Relaxed structures: Cd2SnSiP4

Films of Cd2SnSiP4 with (100) faces were cut to different thicknesses. Each has the bulk's composition, and bare surfaces. The in-plane lattice was held at the bulk's, and all atoms relaxed.

The (100) surface of Cd2SnSiP4 (I-4), 5.8 Å film, relaxed in HSE06:
16
Lattice="5.8093 0 0 0 11.0489 0 0 0 18.5208" pbc="T T F"
P 1.78 3.035 6.58
P 3.674 1.79 6.762
Cd 2.719 5.16 7.504
Sn 2.297 0.031 7.997
Si 5.68 2.612 8.085
Cd 0.247 9.01 8.318
P 1.825 7.084 8.815
P 4.722 4.425 8.982
P 3.992 9.95 9.539
P 1.08 1.559 9.706
Cd 2.657 3.486 10.203
Si 3.034 8.136 10.436
Sn 0.607 5.555 10.524
Cd 0.186 10.685 11.017
P 5.04 7.315 11.758
P 1.125 8.559 11.941

The (100) surface of Cd2SnSiP4 (I-4), 5.8 Å film, relaxed in PBEsol:
16
Lattice="5.7614 0 0 0 11.0437 0 0 0 18.5208" pbc="T T F"
P 1.789 3.034 6.596
P 3.665 1.789 6.767
Cd 2.67 5.156 7.526
Sn 2.231 0.015 7.968
Si 5.63 2.617 8.087
Cd 0.193 8.961 8.433
P 1.811 7.086 8.806
P 4.709 4.473 8.95
P 3.933 9.994 9.57
P 1.069 1.564 9.714
Cd 2.688 3.439 10.088
Si 3.012 8.139 10.434
Sn 0.649 5.537 10.553
Cd 0.211 10.678 10.995
P 4.977 7.311 11.754
P 1.091 8.556 11.925

The (100) surface of Cd2SnSiP4 (I-4), 5.8 Å film, relaxed in r2SCAN:
16
Lattice="5.8097 0 0 0 11.0545 0 0 0 18.5208" pbc="T T F"
P 1.793 3.053 6.558
P 3.674 1.798 6.736
Cd 2.712 5.167 7.517
Sn 2.279 0.01 7.953
Si 5.682 2.626 8.069
Cd 0.215 8.979 8.372
P 1.827 7.081 8.84
P 4.743 4.449 8.973
P 3.972 9.976 9.548
P 1.078 1.554 9.681
Cd 2.689 3.452 10.149
Si 3.032 8.153 10.452
Sn 0.626 5.537 10.568
Cd 0.193 10.694 11.004
P 5.04 7.325 11.784
P 1.112 8.58 11.963

The (100) surface of Cd2SnSiP4 (I-4), 8.6 Å film, relaxed in HSE06:
24
Lattice="5.8093 0 0 0 11.0489 0 0 0 21.4015" pbc="T T F"
P 1.864 3.246 6.426
P 3.735 1.92 6.535
Sn 2.493 11.001 7.756
Si 0.002 2.681 7.875
Cd 2.592 5.108 7.941
Cd 0.454 8.999 8.096
P 4.626 4.186 9.097
P 1.224 1.464 9.302
P 1.605 7.036 9.316
P 4.079 9.593 9.281
Cd 2.905 2.833 10.701
Sn 0 5.677 10.701
Si 2.905 8.261 10.701
Cd 0 10.872 10.701
P 4.586 1.464 12.1
P 4.204 7.036 12.085
P 1.73 9.593 12.12
P 1.184 4.186 12.304
Cd 5.355 8.999 13.306
Si 5.807 2.681 13.526
Cd 3.217 5.108 13.46
Sn 3.316 11.001 13.646
P 2.074 1.92 14.867
P 3.945 3.246 14.976

The (100) surface of Cd2SnSiP4 (I-4), 8.6 Å film, relaxed in PBEsol:
24
Lattice="5.7614 0 0 0 11.0437 0 0 0 21.4015" pbc="T T F"
P 3.714 1.936 6.549
P 1.862 3.245 6.455
Sn 2.464 10.999 7.768
Si 5.759 2.676 7.903
Cd 2.548 5.085 7.984
Cd 0.459 9.014 8.156
P 4.564 4.17 9.126
P 1.216 1.466 9.34
P 1.599 7.033 9.289
P 4.046 9.591 9.29
Cd 2.881 2.843 10.701
Sn 0 5.687 10.701
Si 2.881 8.246 10.701
Cd 0 10.843 10.701
P 4.545 1.466 12.062
P 4.163 7.033 12.113
P 1.716 9.591 12.111
P 1.197 4.17 12.276
Cd 5.302 9.014 13.245
Cd 3.214 5.085 13.417
Si 0.003 2.676 13.498
Sn 3.298 10.999 13.633
P 2.047 1.936 14.853
P 3.9 3.245 14.946

The (100) surface of Cd2SnSiP4 (I-4), 8.6 Å film, relaxed in r2SCAN:
24
Lattice="5.8097 0 0 0 11.0545 0 0 0 21.4015" pbc="T T F"
P 1.874 3.258 6.414
P 3.733 1.933 6.509
Sn 2.491 10.998 7.732
Si 0.011 2.687 7.874
Cd 2.59 5.105 7.951
Cd 0.451 9.008 8.112
P 4.626 4.18 9.1
P 1.227 1.458 9.295
P 1.611 7.04 9.31
P 4.077 9.6 9.283
Cd 2.905 2.825 10.701
Sn 0 5.683 10.701
Si 2.905 8.264 10.701
Cd 0 10.875 10.701
P 4.583 1.458 12.106
P 4.199 7.04 12.092
P 1.733 9.6 12.118
P 1.183 4.18 12.301
Cd 5.358 9.008 13.29
Si 5.799 2.687 13.528
Cd 3.219 5.105 13.45
Sn 3.318 10.998 13.669
P 2.076 1.933 14.893
P 3.935 3.258 14.987

The (100) surface of Cd2SnSiP4 (I-4), 11.5 Å film, relaxed in HSE06:
32
Lattice="5.8093 0 0 0 11.0489 0 0 0 24.2822" pbc="T T F"
P 1.83 3.234 6.41
P 3.683 1.885 6.523
Sn 2.429 10.967 7.713
Si 5.795 2.645 7.852
Cd 2.596 5.099 7.907
Cd 0.421 8.95 8.174
P 4.645 4.173 9.061
P 1.166 1.417 9.297
P 1.66 7.011 9.326
P 4.082 9.721 9.28
Cd 2.93 2.799 10.556
Si 2.981 8.319 10.649
Sn 0.057 5.596 10.705
Cd 5.675 10.998 10.848
P 4.323 7.091 11.962
P 1.614 9.538 12.029
P 4.391 1.566 12.32
P 1.291 4.014 12.253
Cd 3.039 5.473 13.434
Sn 2.848 0.071 13.577
Si 5.733 2.794 13.633
Cd 5.784 8.323 13.727
P 1.245 1.486 14.957
P 4.632 4.197 15.003
P 1.739 6.942 14.985
P 4.069 9.697 15.221
Cd 2.483 3.426 16.108
Si 2.919 8.17 16.43
Cd 0.309 10.623 16.376
Sn 0.476 5.443 16.569
P 5.031 7.409 17.759
P 1.075 8.758 17.872

The (100) surface of Cd2SnSiP4 (I-4), 11.5 Å film, relaxed in PBEsol:
32
Lattice="5.7614 0 0 0 11.0437 0 0 0 24.2822" pbc="T T F"
P 1.827 3.237 6.443
P 3.657 1.896 6.541
Sn 2.387 10.95 7.713
Si 5.743 2.639 7.882
Cd 2.547 5.073 7.962
Cd 0.408 8.947 8.269
P 4.593 4.168 9.086
P 1.168 1.412 9.327
P 1.656 7.004 9.326
P 4.038 9.746 9.313
Cd 2.913 2.803 10.543
Sn 0.056 5.6 10.729
Si 2.955 8.316 10.668
Cd 5.637 10.987 10.859
P 4.284 7.099 12.004
P 1.565 9.516 12.042
P 1.316 3.994 12.24
P 4.358 1.577 12.279
Cd 3.005 5.466 13.423
Sn 2.824 0.078 13.553
Si 5.687 2.794 13.614
Cd 5.729 8.325 13.739
P 1.225 1.482 14.956
P 4.604 4.224 14.969
P 1.713 6.934 14.955
P 4.049 9.69 15.196
Cd 2.473 3.425 16.013
Cd 0.334 10.595 16.321
Si 2.899 8.161 16.401
Sn 0.493 5.428 16.569
P 4.985 7.418 17.741
P 1.054 8.759 17.839

The (100) surface of Cd2SnSiP4 (I-4), 11.5 Å film, relaxed in r2SCAN:
32
Lattice="5.8097 0 0 0 11.0545 0 0 0 24.2822" pbc="T T F"
P 1.837 3.245 6.399
P 3.677 1.894 6.496
Sn 2.419 10.959 7.683
Si 5.804 2.65 7.851
Cd 2.591 5.095 7.916
Cd 0.409 8.951 8.202
P 4.649 4.174 9.058
P 1.172 1.409 9.288
P 1.667 7.013 9.324
P 4.072 9.736 9.284
Cd 2.934 2.797 10.542
Sn 0.057 5.601 10.71
Si 2.978 8.325 10.652
Cd 5.677 11.004 10.847
P 4.319 7.102 11.971
P 1.602 9.536 12.032
P 1.303 4.009 12.25
P 4.395 1.574 12.311
Cd 3.038 5.477 13.435
Sn 2.848 0.074 13.572
Si 5.736 2.798 13.63
Cd 5.781 8.324 13.74
P 1.238 1.486 14.959
P 4.643 4.208 14.998
P 1.733 6.936 14.994
P 4.065 9.702 15.224
Cd 2.496 3.424 16.08
Si 2.91 8.177 16.431
Cd 0.314 10.622 16.367
Sn 0.486 5.431 16.599
P 5.037 7.421 17.786
P 1.067 8.773 17.883

The (100) surface of Cd2SnSiP4 (I-4), 14.4 Å film, relaxed in HSE06:
40
Lattice="5.8093 0 0 0 11.0489 0 0 0 27.1629" pbc="T T F"
P 1.84 3.215 6.395
P 3.699 1.87 6.511
Sn 2.447 10.977 7.723
Si 0 2.632 7.843
Cd 2.585 5.078 7.907
Cd 0.438 8.971 8.124
P 4.636 4.143 9.048
P 1.193 1.432 9.305
P 1.632 7.011 9.289
P 4.098 9.699 9.262
Cd 2.95 2.797 10.615
Si 2.979 8.29 10.613
Sn 0.022 5.601 10.666
Cd 5.697 10.987 10.82
P 4.254 7.034 11.956
P 1.648 9.528 11.993
P 1.308 4.104 12.228
P 4.447 1.532 12.328
Sn 2.905 0.005 13.581
Si 0 2.832 13.581
Cd 2.905 5.56 13.581
Cd 0 8.301 13.581
P 1.362 1.532 14.835
P 4.501 4.104 14.935
P 1.555 7.034 15.207
P 4.161 9.528 15.17
Cd 0.113 10.987 16.343
Cd 2.859 2.797 16.548
Sn 5.788 5.601 16.497
Si 2.831 8.29 16.55
P 4.616 1.432 17.858
P 4.177 7.011 17.874
P 1.712 9.699 17.901
P 1.173 4.143 18.115
Cd 5.372 8.971 19.039
Si 0 2.632 19.32
Cd 3.225 5.078 19.256
Sn 3.362 10.977 19.44
P 2.111 1.87 20.652
P 3.969 3.215 20.768

The (100) surface of Cd2SnSiP4 (I-4), 14.4 Å film, relaxed in PBEsol:
40
Lattice="5.7614 0 0 0 11.0437 0 0 0 27.1629" pbc="T T F"
P 1.84 3.218 6.439
P 3.676 1.881 6.542
Sn 2.41 10.968 7.745
Si 5.76 2.626 7.884
Cd 2.538 5.052 7.975
Cd 0.432 8.975 8.217
P 4.579 4.128 9.092
P 1.624 7.005 9.296
P 4.06 9.717 9.302
P 1.196 1.436 9.353
Cd 2.93 2.799 10.636
Si 2.953 8.285 10.639
Sn 0.019 5.602 10.695
Cd 5.655 10.979 10.837
P 4.212 7.037 12.002
P 1.608 9.519 12.004
P 1.325 4.094 12.237
P 4.414 1.533 12.31
Sn 2.881 0.005 13.581
Si 0 2.829 13.581
Cd 2.881 5.552 13.581
Cd 0 8.303 13.581
P 1.347 1.533 14.853
P 4.436 4.094 14.926
P 1.549 7.037 15.16
P 4.154 9.519 15.159
Cd 0.107 10.979 16.326
Cd 2.831 2.799 16.527
Sn 5.743 5.602 16.467
Si 2.808 8.285 16.524
P 4.565 1.436 17.81
P 4.138 7.005 17.867
P 1.701 9.717 17.86
P 1.183 4.128 18.071
Cd 5.329 8.975 18.946
Cd 3.224 5.052 19.187
Si 0.001 2.626 19.279
Sn 3.352 10.968 19.418
P 2.086 1.881 20.621
P 3.922 3.218 20.724

The (100) surface of Cd2SnSiP4 (I-4), 14.4 Å film, relaxed in r2SCAN:
40
Lattice="5.8097 0 0 0 11.0545 0 0 0 27.1629" pbc="T T F"
P 1.848 3.227 6.382
P 3.693 1.88 6.484
Sn 2.44 10.971 7.696
Si 0.01 2.637 7.841
Cd 2.58 5.073 7.916
Cd 0.43 8.974 8.146
P 4.639 4.141 9.047
P 1.2 1.426 9.297
P 1.637 7.013 9.286
P 4.09 9.709 9.264
Cd 2.952 2.794 10.609
Si 2.977 8.296 10.616
Sn 0.021 5.605 10.67
Cd 5.696 10.994 10.815
P 4.25 7.043 11.964
P 1.64 9.533 11.99
P 1.315 4.101 12.228
P 4.451 1.536 12.322
Sn 2.905 0.006 13.581
Si 0 2.834 13.581
Cd 2.905 5.56 13.581
Cd 0 8.309 13.581
P 1.358 1.536 14.841
P 4.495 4.101 14.935
P 1.56 7.043 15.199
P 4.17 9.533 15.173
Cd 0.114 10.994 16.348
Sn 5.789 5.605 16.493
Si 2.833 8.296 16.547
Cd 2.858 2.794 16.554
P 4.61 1.426 17.866
P 4.172 7.013 17.877
P 1.719 9.709 17.898
P 1.171 4.141 18.116
Cd 5.38 8.974 19.017
Cd 3.23 5.073 19.247
Si 5.799 2.637 19.322
Sn 3.37 10.971 19.467
P 2.116 1.88 20.679
P 3.962 3.227 20.78
